Relaxed point defects in CoGaGe2 (Cmcm)

Each is one defect in a periodic cell, named by the atoms that it adds and removes. Nearby atoms may have rearranged, and its site needn't be the most stable one. Unless it was free, the lattice is the bulk crystal's, which may come from another functional.

Pb in place of one Co atom (Co15Ga16Ge32Pb, net moment 3.5 μB), relaxed in r2SCAN:
64
Lattice="7.3707 0 -7.6012 -7.3707 -8.4904 0 -14.7414 -16.9809 -15.2024" pbc="T T T"
Pb -14.741 -23.644 -20.903
Ga -12.518 -21.692 -20.903
Ge -11.051 -19.957 -19.33
Ge -16.817 -24.3 -19.124
Ge -9.193 -18.24 -18.654
Ge -14.741 -22.288 -18.371
Ga -7.371 -16.358 -17.18
Ga -12.889 -20.595 -17.106
Co -11.056 -18.89 -17.103
Ga -11.056 -16.433 -17.103
Co -16.583 -23.022 -17.045
Co -5.529 -14.531 -17.045
Ge -18.391 -22.394 -15.596
Ge -12.919 -18.24 -15.551
Ge -9.201 -18.192 -15.565
Ge -7.371 -14.016 -15.498
Ge -12.666 -15.81 -15.082
Ge -14.741 -20.089 -14.886
Ge -9.234 -15.773 -14.861
Ge -3.69 -11.466 -14.875
Co -16.6 -19.453 -13.302
Ga -14.741 -17.916 -13.302
Ga -11.068 -17.582 -13.302
Co -7.371 -15.166 -13.302
Co -11.029 -15.148 -13.302
Ga -9.213 -13.373 -13.302
Ga -5.528 -13.373 -13.302
Co -5.512 -10.963 -13.302
Ge -9.234 -15.773 -11.744
Ge -7.371 -11.599 -11.718
Ge -3.69 -11.466 -11.729
Ge -12.666 -15.81 -11.523
Ge -7.371 -14.016 -11.106
Ge -5.548 -9.75 -11.053
Ge -11.021 -13.903 -11.008
Ge -1.83 -9.702 -11.039
Co -9.212 -14.531 -9.559
Co 1.841 -6.041 -9.559
Ga -9.223 -12.105 -9.498
Ga -5.518 -12.105 -9.498
Co -3.685 -10.399 -9.501
Co -7.371 -10.309 -9.513
Ga -3.685 -7.942 -9.501
Ga 0 -7.867 -9.424
Ge 0 -5.307 -8.233
Ge -11.092 -13.903 -7.995
Ge -5.54 -9.702 -7.964
Ge 5.548 -1.259 -7.95
Ge -2.076 -7.319 -7.48
Ge -5.507 -7.283 -7.259
Ge 3.69 -2.976 -7.274
Ge -7.371 -11.507 -7.195
Co -9.231 -10.853 -5.701
Ga -7.371 -9.075 -5.701
Ga -3.674 -9.091 -5.701
Co -3.712 -6.658 -5.701
Ga -2.223 -4.711 -5.701
Co 1.86 -2.363 -5.701
Ge 0 -3.017 -4.206
Ge -5.507 -7.283 -4.142
Ge -3.721 -5.413 -3.407
Ge 1.83 -1.212 -3.438
Ga -1.853 -3.614 -1.903
Co 0 -1.819 -1.889

Pb in place of one Ga atom (Co16Ga15Ge32Pb, net moment 1.3 μB), relaxed in r2SCAN:
64
Lattice="7.3707 0 -7.6012 -7.3707 -8.4904 0 -14.7414 -16.9809 -15.2024" pbc="T T T"
Co -14.737 -23.666 -20.902
Ga -12.89 -21.871 -20.902
Ge -16.586 -24.263 -19.351
Ge -11.038 -20.014 -19.348
Ge -14.737 -22.486 -18.651
Ge -9.207 -18.201 -18.655
Co -16.581 -23.043 -17.11
Ga -12.903 -20.613 -17.097
Co -11.052 -18.808 -17.101
Ga -11.053 -16.367 -17.102
Ga -7.368 -16.368 -17.087
Co -5.523 -14.553 -17.11
Ge -18.441 -22.427 -15.561
Ge -9.232 -18.206 -15.589
Ge -7.366 -13.926 -15.566
Ge -12.897 -18.201 -15.547
Ge -12.888 -15.773 -14.852
Ge -9.248 -15.706 -14.895
Ge -3.695 -11.523 -14.854
Ge -14.737 -19.995 -14.848
Co -16.582 -19.395 -13.301
Ga -14.737 -17.595 -13.301
Ga -11.052 -17.597 -13.301
Co -11.065 -15.16 -13.301
Co -7.368 -14.984 -13.301
Ga -9.226 -13.322 -13.301
Ga -5.507 -13.322 -13.301
Co -5.522 -10.905 -13.301
Ge -7.367 -11.504 -11.754
Ge -12.888 -15.773 -11.75
Ge -9.248 -15.705 -11.706
Ge -3.695 -11.523 -11.747
Ge -5.526 -9.711 -11.054
Ge -11.071 -13.937 -11.04
Ge -7.366 -13.926 -11.035
Ge -1.861 -9.716 -11.013
Co -9.211 -14.553 -9.491
Ga -9.201 -12.122 -9.504
Ga -5.533 -12.122 -9.504
Co -7.367 -10.311 -9.503
Co -3.682 -10.318 -9.501
Ga -3.683 -7.877 -9.5
Ga 0.003 -7.878 -9.514
Co 1.848 -6.063 -9.491
Ge -11.034 -13.937 -7.96
Ge -5.502 -9.716 -7.987
Ge 0.004 -5.505 -7.95
Ge -1.837 -9.711 -7.946
Ge -12.857 -15.706 -7.293
Ge -7.367 -11.588 -7.282
Ge -1.845 -7.283 -7.251
Ge 3.703 -3.032 -7.253
Co -9.257 -10.98 -5.699
Pb -7.367 -9.052 -5.699
Ga -3.681 -9.106 -5.699
Co -3.667 -6.669 -5.7
Ga -1.843 -4.891 -5.7
Co 1.895 -2.49 -5.699
Ge -5.486 -7.215 -4.106
Ge 0.004 -3.098 -4.116
Ge -3.663 -5.446 -3.438
Ge 1.869 -1.226 -3.412
Ga -1.83 -3.632 -1.895
Co 0.003 -1.821 -1.896

Pb in place of one Ge atom (Co16Ga16Ge31Pb), relaxed in r2SCAN:
64
Lattice="7.3707 0 -7.6012 -7.3707 -8.4904 0 -14.7414 -16.9809 -15.2024" pbc="T T T"
Co -14.739 -23.722 -20.993
Ga -12.842 -21.834 -20.955
Ge -16.607 -24.315 -19.393
Ge -11.058 -20.028 -19.353
Pb -14.737 -22.276 -18.66
Ge -9.214 -18.228 -18.655
Co -11.038 -18.806 -17.096
Ga -11.042 -16.372 -17.086
Ga -7.368 -16.375 -17.115
Co -16.666 -23.071 -17.021
Ga -12.815 -20.598 -17.037
Co -5.438 -14.581 -17.02
Ge -9.197 -18.199 -15.555
Ge -18.452 -22.431 -15.527
Ge -12.891 -18.194 -15.545
Ge -7.367 -13.992 -15.51
Ge -14.736 -20.029 -14.872
Ge -12.883 -15.776 -14.868
Ge -3.68 -11.503 -14.851
Ge -9.228 -15.77 -14.839
Co -16.578 -19.424 -13.306
Ga -14.737 -17.634 -13.319
Ga -11.045 -17.597 -13.297
Co -11.042 -15.166 -13.3
Co -7.368 -15.159 -13.284
Ga -9.209 -13.357 -13.296
Ga -5.525 -13.357 -13.295
Co -5.525 -10.932 -13.306
Ge -12.868 -15.825 -11.792
Ge -7.366 -11.524 -11.758
Ge -3.674 -11.537 -11.752
Ge -9.204 -15.756 -11.744
Ge -5.519 -9.738 -11.054
Ge -11.054 -13.977 -11.049
Ge -7.367 -13.949 -11.046
Ge -1.885 -9.673 -11.017
Co -9.204 -14.551 -9.501
Ga -9.201 -12.127 -9.501
Ga -5.531 -12.127 -9.5
Co -7.366 -10.316 -9.507
Co -3.696 -10.316 -9.495
Ga -3.694 -7.882 -9.484
Ga 0.004 -7.858 -9.501
Co 1.84 -6.061 -9.502
Ge -5.535 -9.708 -7.953
Ge 0.004 -5.474 -7.95
Ge -11.024 -13.94 -7.924
Ge -1.842 -9.705 -7.944
Ge -1.851 -7.286 -7.266
Ge -7.365 -11.532 -7.245
Ge -5.507 -7.278 -7.237
Ge 3.688 -3.014 -7.25
Ga -7.368 -9.057 -5.777
Ga -1.891 -4.853 -5.753
Co -9.239 -10.887 -5.721
Ga -3.688 -9.106 -5.696
Co -3.693 -6.675 -5.699
Co 1.879 -2.395 -5.721
Ge 0.005 -2.746 -4.211
Ge -5.531 -7.267 -4.143
Ge -3.681 -5.486 -3.448
Ge 1.893 -1.184 -3.417
Co 0.004 -1.785 -1.88
Ga -1.917 -3.616 -1.835
